Relaxed crystal structures

Zr6GeSi (P-4), relaxed in r2SCAN:
{"group": "P-4", "cell": {"a": 11.066, "c": 5.461}, "sites": [["Zr", "4h", 0.9186, 0.3913, 0.4622], ["Zr", "4h", 0.5826, 0.1065, 0.027], ["Zr", "4h", 0.8622, 0.0269, 0.2783], ["Zr", "4h", 0.6394, 0.4721, 0.222], ["Zr", "4h", 0.8209, 0.2816, 0.9917], ["Zr", "4h", 0.6802, 0.2134, 0.5091], ["Si", "4h", 0.7955, 0.0417, 0.7877], ["Ge", "4h", 0.7054, 0.4577, 0.713]]}

Zr6GeSb (P-4), relaxed in r2SCAN:
{"group": "P-4", "cell": {"a": 11.24, "c": 5.616}, "sites": [["Zr", "4h", 0.9138, 0.3991, 0.4776], ["Zr", "4h", 0.5769, 0.1101, 0.0492], ["Zr", "4h", 0.857, 0.0265, 0.2865], ["Zr", "4h", 0.64, 0.4746, 0.2161], ["Zr", "4h", 0.8143, 0.2907, 0.9897], ["Zr", "4h", 0.6794, 0.2222, 0.499], ["Sb", "4h", 0.7901, 0.0407, 0.7891], ["Ge", "4h", 0.7007, 0.4593, 0.7102]]}

Zr6AlGe (Fm-3m), relaxed in r2SCAN:
{"group": "Fm-3m", "cell": {"a": 8.705}, "sites": [["Zr", "24d", 0, 0.25, 0.25], ["Al", "4a", 0, 0, 0], ["Ge", "4b", 0.5, 0.5, 0.5]]}

Zr23Al8 (P4/mmm), no spin, relaxed in r2SCAN:
{"group": "P4/mmm", "cell": {"a": 8.811, "c": 8.521}, "sites": [["Zr", "1b", 0, 0, 0.5], ["Zr", "1c", 0.5, 0.5, 0], ["Zr", "1d", 0.5, 0.5, 0.5], ["Zr", "2e", 0, 0.5, 0.5], ["Zr", "2f", 0, 0.5, 0], ["Zr", "8s", 0.2445, 0, 0.2417], ["Zr", "8t", 0.2484, 0.5, 0.2501], ["Al", "4j", 0.2547, 0.2547, 0], ["Al", "4k", 0.2477, 0.2477, 0.5]]}

Ti6GeSi (P-4), relaxed in r2SCAN:
{"group": "P-4", "cell": {"a": 10.183, "c": 5.125}, "sites": [["Ti", "4h", 0.9196, 0.3908, 0.4614], ["Ti", "4h", 0.5837, 0.106, 0.03], ["Ti", "4h", 0.8562, 0.0291, 0.28], ["Ti", "4h", 0.6458, 0.4701, 0.2211], ["Ti", "4h", 0.8214, 0.281, 0.9985], ["Ti", "4h", 0.681, 0.2138, 0.5034], ["Si", "4h", 0.797, 0.0434, 0.7864], ["Ge", "4h", 0.7049, 0.4564, 0.7155]]}

Zr6GeSi (Amm2), relaxed in r2SCAN:
{"group": "Amm2", "cell": {"a": 8.574, "b": 3.671, "c": 10.729}, "sites": [["Zr", "2a", 0, 0, 0.43], ["Zr", "2b", 0.5, 0, 0.5594], ["Zr", "4c", 0.2053, 0, 0.1326], ["Zr", "4c", 0.2899, 0, 0.8586], ["Si", "2a", 0, 0, 0.7298], ["Ge", "2b", 0.5, 0, 0.2626]]}
